Relaxed structures: R-3m RbLaS2(10-14) on Cm B4C(010)

2 cells of RbLaS2(10-14) on 2 of B4C(010), with [1-210] along [100]; the film is strained by +3.1% and −3.9% in the plane and +0.6% along its normal. The learned potential PET-MAD placed the film on the substrate, for up to three pairs of terminations. DFT then relaxed up to 6 Å on each side of the interface, with the rest of the substrate held and the rest of the film rigid, and the same atoms of each slab alone.

The interface (144 B, 36 C, 12 La, 12 Rb and 24 S atoms), relaxed in r2SCAN+rVV10:
228
Lattice="-4.2107 7.6664 0 -5.8719 -7.6664 0 0 0 48" pbc="T T F"
B -7.909 -2.794 6.636
B -2.868 -2.794 6.636
B -6.504 -1.964 6.628
B -5.673 5.702 6.628
B -6.505 -3.498 7.162
B -7.902 -1.258 7.172
B -2.861 -1.258 7.172
B -5.674 4.168 7.162
B -6.783 1.477 7.69
B -1.742 1.477 7.69
B -5.41 -2.394 7.948
B -6.355 -0.844 7.924
B -1.313 -0.844 7.924
B -7.187 3.764 7.938
B -2.145 3.764 7.938
B -4.579 5.272 7.948
C -3.813 -2.364 7.968
C -7.809 2.388 8.042
C -2.768 2.388 8.042
C -2.983 5.303 7.968
C -5.774 0.559 8.05
C -0.733 0.559 8.05
B -6.448 -3.657 8.884
B -7.942 -1.081 8.881
B -2.9 -1.081 8.881
B -5.618 4.009 8.884
B -5.831 -6.647 9.298
B -5 1.019 9.298
B -8.55 1.908 9.306
B -3.508 1.908 9.306
B -7.953 -2.82 9.387
B -2.912 -2.82 9.387
B -6.437 -1.906 9.371
B -5.606 5.761 9.371
B -8.56 0.198 9.849
B -3.519 0.198 9.849
B -5.835 -4.943 9.856
B -5.004 2.723 9.856
B -4.301 -4.74 10.741
C -3.617 -3.285 10.748
C -5.771 -1.406 10.741
B -5.045 0.007 10.745
B -0.004 0.007 10.745
B -7.541 1.414 10.748
B -2.5 1.414 10.748
B -3.47 2.926 10.741
C -2.786 4.381 10.748
C -4.94 6.261 10.741
B -4.697 -2.349 10.792
C -5.901 1.499 10.754
C -0.86 1.499 10.754
B -3.866 5.317 10.792
B -5.842 -4.933 11.645
B -5.011 2.734 11.645
B -8.553 0.189 11.654
B -3.511 0.189 11.654
B -7.939 -2.817 12.104
B -2.897 -2.817 12.104
B -6.441 -1.911 12.118
B -5.611 5.756 12.118
B -5.833 -6.65 12.181
B -5.003 1.016 12.181
B -8.547 1.923 12.168
B -3.506 1.923 12.168
B -6.447 -3.645 12.632
B -7.947 -1.1 12.641
B -2.906 -1.1 12.641
B -5.617 4.022 12.632
B -2.936 -3.835 13.541
B -5.445 -2.415 13.541
C -3.792 -2.328 13.541
B -6.409 -0.895 13.541
B -1.368 -0.895 13.541
C -5.735 0.557 13.541
C -0.693 0.557 13.541
B -6.824 1.486 13.541
B -1.782 1.486 13.541
C -7.887 2.435 13.541
C -2.846 2.435 13.541
B -2.106 3.832 13.541
B -4.614 5.252 13.541
C -2.962 5.339 13.541
B -6.447 -3.645 14.449
B -7.947 -1.1 14.441
B -2.906 -1.1 14.441
B -5.617 4.022 14.449
B -5.833 -6.65 14.9
B -5.003 1.016 14.9
B -8.547 1.923 14.914
B -3.506 1.923 14.914
B -7.939 -2.817 14.977
B -2.897 -2.817 14.977
B -6.441 -1.911 14.963
B -5.611 5.756 14.963
B -5.842 -4.933 15.436
B -8.553 0.189 15.428
B -3.511 0.189 15.428
B -5.011 2.734 15.436
B -4.304 -4.728 16.337
C -3.629 -3.277 16.337
B -4.718 -2.347 16.337
C -5.782 -1.398 16.337
B -5.042 -0.002 16.337
B 0 -0.002 16.337
B -7.55 1.418 16.337
B -2.509 1.418 16.337
C -5.897 1.506 16.337
C -0.856 1.506 16.337
B -3.473 2.938 16.337
C -2.799 4.39 16.337
B -3.888 5.319 16.337
C -4.951 6.268 16.337
B -5.842 -4.933 17.237
B -8.553 0.189 17.245
B -3.511 0.189 17.245
B -5.011 2.734 17.237
B -7.939 -2.817 17.696
B -2.897 -2.817 17.696
B -6.441 -1.911 17.71
B -5.611 5.756 17.71
B -5.833 -6.65 17.773
B -5.003 1.016 17.773
B -8.547 1.923 17.759
B -3.506 1.923 17.759
B -6.447 -3.645 18.224
B -7.947 -1.1 18.232
B -2.906 -1.1 18.232
B -5.617 4.022 18.224
B -2.932 -3.823 19.138
B -5.443 -2.417 19.132
C -3.791 -2.324 19.117
B -6.415 -0.903 19.142
B -1.364 -0.904 19.134
C -5.738 0.554 19.131
C -0.69 0.552 19.135
B -6.826 1.486 19.124
B -1.779 1.488 19.125
C -7.883 2.439 19.128
C -2.846 2.443 19.123
B -2.114 3.845 19.136
B -4.61 5.252 19.138
C -2.967 5.347 19.128
B -6.46 -3.639 20.024
B -7.95 -1.109 20.047
B -2.899 -1.117 20.007
B -5.616 4.034 20.05
B -5.839 -6.672 20.494
B -5.016 0.998 20.494
B -8.524 1.924 20.501
B -3.493 1.942 20.488
B -7.967 -2.816 20.599
B -2.887 -2.809 20.589
B -6.441 -1.934 20.576
B -5.593 5.766 20.593
B -5.837 -4.937 21.002
B -3.506 0.187 20.962
B -8.553 0.202 21.073
B -5.029 2.72 21.06
B -4.255 -4.673 21.893
C -3.631 -3.271 21.853
C -5.787 -1.48 21.931
B -5.078 -0.119 21.888
B -7.553 1.443 21.937
C -5.933 1.421 21.933
B -2.482 1.444 21.88
C -0.861 1.492 21.885
C -2.836 4.407 21.93
C -4.947 6.274 21.935
B -0.051 -0.026 21.997
B -3.435 2.959 21.969
B -4.632 -2.324 22.078
B -3.913 5.333 22.145
B -3.549 0.296 22.648
B -5.813 -4.983 22.693
B -8.623 0.353 22.836
B -4.926 2.446 22.775
B -3.533 1.783 23.273
B -5.935 -6.51 23.439
B -4.327 -5.617 23.39
B -4.988 0.814 23.387
La -7.03 -2.807 23.828
Rb -2.18 -1.924 24.598
S -5.653 -0.16 24.893
S -7.847 2.892 24.925
S -0.977 1.03 25.087
La -8.403 0.305 25.763
S -3.061 5.224 25.905
Rb -4.69 2.583 26.051
Rb -4.905 -0.655 28.51
S -8.312 0.368 28.591
S -6.251 -3.569 28.71
La -1.014 1.4 28.84
Rb -7.213 3.382 28.775
La -3.013 5.17 28.8
S -1.598 -1.413 28.973
S -3.745 2.36 29.028
S -1.071 1.329 31.679
S -3.176 5.162 31.679
Rb -5.714 -3.37 31.901
La -1.722 -1.457 31.9
Rb -7.819 0.464 31.901
La -3.827 2.376 31.9
S -4.48 -0.405 32.122
S -6.585 3.428 32.122
S -1.803 -1.446 34.813
S -3.908 2.388 34.813
Rb -6.446 -6.144 35.034
Rb -8.552 -2.311 35.034
La -4.559 -0.398 35.033
La -6.665 3.435 35.033
S -5.212 -3.179 35.255
S -7.318 0.654 35.255
S -4.612 -0.403 37.953
S -6.717 3.43 37.953
Rb -1.3 -1.284 38.144
Rb -3.406 2.55 38.144
La -5.233 -3.186 38.172
La -7.338 0.648 38.172
S -5.925 -5.994 38.312
S -8.03 -2.161 38.312
S -5.383 -3.251 41.038
S -7.489 0.582 41.038
La -6.085 -6.063 41.095
La -8.19 -2.23 41.095
Rb -4.116 -0.276 41.397
S -2.821 2.697 41.411
Rb -6.221 3.557 41.397
S -4.927 6.53 41.411

The strained slab of R-3m RbLaS2(10-14) alone (12 La, 12 Rb and 24 S atoms), relaxed in r2SCAN+rVV10:
48
Lattice="-4.2107 7.6664 0 -5.8719 -7.6664 0 0 0 30.24" pbc="T T F"
S -3.505 -4.531 7.17
Rb -2.205 -1.564 7.161
S -5.61 -0.698 7.168
Rb -4.311 2.27 7.162
La -6.128 -3.445 7.474
La -8.233 0.389 7.474
S -0.939 1.411 7.531
S -3.045 5.244 7.531
S -6.289 -3.509 10.263
S -8.394 0.324 10.263
Rb -5.03 -0.552 10.444
La -1.094 1.349 10.413
Rb -7.141 3.283 10.447
La -3.2 5.182 10.413
S -1.716 -1.434 10.631
S -3.821 2.399 10.632
S -1.118 1.345 13.333
S -3.223 5.178 13.333
Rb -5.761 -3.353 13.555
La -1.769 -1.441 13.554
Rb -7.866 0.48 13.555
La -3.874 2.393 13.554
S -4.527 -0.389 13.776
S -6.632 3.444 13.776
S -1.85 -1.429 16.467
S -3.955 2.404 16.467
Rb -6.493 -6.128 16.688
Rb -8.598 -2.294 16.688
La -4.606 -0.382 16.688
La -6.712 3.452 16.688
S -5.259 -3.163 16.91
S -7.365 0.67 16.91
S -4.659 -0.387 19.607
S -6.764 3.446 19.607
La -5.279 -3.169 19.826
Rb -1.347 -1.267 19.798
La -7.385 0.664 19.826
Rb -3.453 2.566 19.798
S -5.971 -5.978 19.967
S -8.077 -2.144 19.967
La -6.131 -6.047 22.749
S -5.43 -3.235 22.692
La -8.237 -2.214 22.749
S -7.536 0.599 22.692
Rb -4.163 -0.26 23.052
S -2.868 2.713 23.065
Rb -6.268 3.573 23.052
S -4.974 6.546 23.065

The interface (144 B, 36 C, 12 La, 12 Rb and 24 S atoms), relaxed in r2SCAN+rVV10:
228
Lattice="-4.2107 7.6664 0 -5.8719 -7.6664 0 0 0 48" pbc="T T F"
B -8.148 0.156 6.565
B -3.107 0.155 6.565
B -8.437 1.666 6.814
B -3.396 1.666 6.814
B -9.61 0.518 7.194
B -4.569 0.518 7.194
B -7.966 -1.323 7.307
B -2.925 -1.323 7.307
B -7.037 1.213 7.658
B -1.996 1.214 7.658
C -7.85 2.494 7.959
C -2.809 2.494 7.959
B -2.971 -3.769 8.114
C -3.822 -2.376 8.111
B -6.437 -1.01 8.103
B -1.396 -1.01 8.103
C -5.767 0.466 8.05
C -0.726 0.466 8.05
B -2.14 3.897 8.114
C -2.992 5.29 8.111
B -5.477 -2.452 8.223
B -4.647 5.214 8.223
B -6.482 -3.641 8.988
B -5.651 4.025 8.988
B -7.948 -1.131 9.059
B -2.907 -1.131 9.059
B -5.859 -6.654 9.408
B -5.028 1.012 9.408
B -8.519 1.953 9.398
B -3.478 1.953 9.398
B -7.951 -2.816 9.567
B -2.909 -2.816 9.567
B -6.482 -1.926 9.575
B -5.651 5.741 9.575
B -5.857 -4.936 9.929
B -8.549 0.205 9.945
B -3.508 0.205 9.945
B -5.026 2.73 9.929
B -7.539 1.423 10.835
B -2.498 1.423 10.835
C -5.902 1.493 10.835
C -0.86 1.493 10.835
B -5.878 -7.653 10.855
B -4.303 -4.74 10.851
C -3.639 -3.299 10.893
B -4.714 -2.356 10.895
C -5.764 -1.384 10.884
B -5.047 0.014 10.855
B -3.472 2.927 10.851
C -2.809 4.367 10.893
B -3.884 5.31 10.895
C -4.933 6.282 10.884
B -5.842 -4.933 11.753
B -8.553 0.189 11.762
B -3.511 0.189 11.762
B -5.011 2.734 11.753
B -7.939 -2.817 12.212
B -2.897 -2.817 12.212
B -6.441 -1.911 12.226
B -5.611 5.756 12.226
B -5.833 -6.65 12.29
B -5.003 1.016 12.29
B -8.547 1.923 12.276
B -3.506 1.923 12.276
B -6.447 -3.645 12.74
B -7.947 -1.1 12.749
B -2.906 -1.1 12.749
B -5.617 4.022 12.74
B -2.936 -3.835 13.649
B -5.445 -2.415 13.649
C -3.792 -2.328 13.649
B -6.409 -0.895 13.649
B -1.368 -0.895 13.649
C -5.735 0.557 13.649
C -0.693 0.557 13.649
B -6.824 1.486 13.649
B -1.782 1.486 13.649
C -7.887 2.435 13.649
C -2.846 2.435 13.649
B -2.106 3.832 13.649
B -4.614 5.252 13.649
C -2.962 5.339 13.649
B -7.947 -1.1 14.549
B -2.906 -1.1 14.549
B -6.447 -3.645 14.557
B -5.617 4.022 14.557
B -5.833 -6.65 15.008
B -5.003 1.016 15.008
B -8.547 1.923 15.022
B -3.506 1.923 15.022
B -7.939 -2.817 15.085
B -2.897 -2.817 15.085
B -6.441 -1.911 15.071
B -5.611 5.756 15.071
B -5.842 -4.933 15.544
B -8.553 0.189 15.536
B -3.511 0.189 15.536
B -5.011 2.734 15.544
B -4.304 -4.728 16.445
C -3.629 -3.277 16.445
B -4.718 -2.347 16.445
C -5.782 -1.398 16.445
B -5.042 -0.002 16.445
B 0 -0.002 16.445
B -7.55 1.418 16.445
B -2.509 1.418 16.445
C -5.897 1.506 16.445
C -0.856 1.506 16.445
B -3.473 2.938 16.445
C -2.799 4.39 16.445
B -3.888 5.319 16.445
C -4.951 6.268 16.445
B -5.842 -4.933 17.345
B -5.011 2.734 17.345
B -8.553 0.189 17.353
B -3.511 0.189 17.353
B -7.939 -2.817 17.804
B -2.897 -2.817 17.804
B -6.441 -1.911 17.818
B -5.611 5.756 17.818
B -5.833 -6.65 17.881
B -5.003 1.016 17.881
B -8.547 1.923 17.867
B -3.506 1.923 17.867
B -6.447 -3.645 18.332
B -7.947 -1.1 18.34
B -2.906 -1.1 18.34
B -5.617 4.022 18.332
B -6.413 -0.906 19.244
B -1.372 -0.904 19.242
C -5.766 0.542 19.198
C -0.716 0.542 19.202
B -6.842 1.487 19.219
B -1.808 1.47 19.215
C -7.871 2.47 19.215
C -2.837 2.452 19.21
B -7.984 -3.819 19.25
B -2.933 -3.805 19.256
B -5.436 -2.406 19.253
C -3.79 -2.322 19.256
B -4.614 5.254 19.261
C -2.966 5.341 19.262
B -6.454 -3.621 20.133
B -7.947 -1.101 20.171
B -2.913 -1.103 20.161
B -5.623 4.041 20.174
B -5.825 -6.637 20.5
B -4.994 1.001 20.498
B -8.558 1.93 20.538
B -3.534 1.892 20.523
B -7.957 -2.813 20.713
B -2.94 -2.794 20.731
B -6.405 -1.904 20.694
B -5.576 5.78 20.694
B -5.83 -4.951 20.988
B -8.559 0.227 21.082
B -3.558 0.173 21.085
B -4.996 2.697 21.06
B -5.851 -7.613 21.941
B -5.117 0.033 21.948
B -7.588 1.41 21.93
B -2.556 1.362 21.906
B -4.355 -4.788 22.017
C -5.924 1.435 22.012
C -0.903 1.466 21.974
B -3.465 2.793 21.994
C -3.694 -3.308 22.092
C -5.787 -1.387 22.143
C -2.755 4.287 22.144
C -4.785 6.308 22.102
B -4.907 -2.549 22.609
B -4.026 5.049 22.615
B -5.97 -4.992 22.684
B -4.938 2.445 22.82
B -7.388 -3.414 22.976
B -5.592 5.475 23.087
B -2.567 -3.281 23.17
B -6.456 -1.904 23.48
B -5.276 3.935 23.533
B -5.951 -3.624 23.806
S -7.008 -0.837 24.927
Rb -0.848 0.291 25.077
La -6.568 2.268 25.285
S -5.505 -4.324 25.504
La -4.376 -1.659 25.795
Rb -2.908 4.135 25.821
S -3.988 1.11 26.008
S -6.045 5.021 26.284
S -6.862 2.047 28.331
S -4.789 -1.754 28.59
Rb -5.995 -4.747 28.837
Rb -8.142 -0.861 28.788
La -4.106 1.054 28.882
La -6.23 4.807 28.99
S -1.378 -0.014 29.161
S -3.443 3.83 29.16
S -4.064 1.044 31.829
S -6.169 4.877 31.829
La -1.307 -0.003 32.05
La -3.413 3.83 32.05
Rb -5.293 -1.924 32.05
Rb -7.398 1.909 32.05
S -6.526 -4.888 32.272
S -8.632 -1.055 32.272
S -1.226 -0.015 34.962
S -3.332 3.818 34.962
La -6.447 -4.895 35.183
Rb -2.455 -2.983 35.183
La -8.553 -1.062 35.183
Rb -4.56 0.851 35.183
S -5.794 -2.114 35.405
S -7.9 1.719 35.405
S -6.395 -4.89 38.102
S -8.5 -1.057 38.102
La -5.774 -2.108 38.321
Rb -1.729 -0.177 38.293
La -7.879 1.725 38.321
Rb -3.834 3.657 38.293
S -2.977 -3.133 38.462
S -5.082 0.7 38.462
La -2.817 -3.063 41.245
S -5.623 -2.043 41.187
La -4.922 0.77 41.245
S -7.728 1.791 41.187
Rb -6.891 -5.017 41.547
Rb -8.996 -1.184 41.547
S -2.313 -0.324 41.561
S -4.419 3.509 41.561
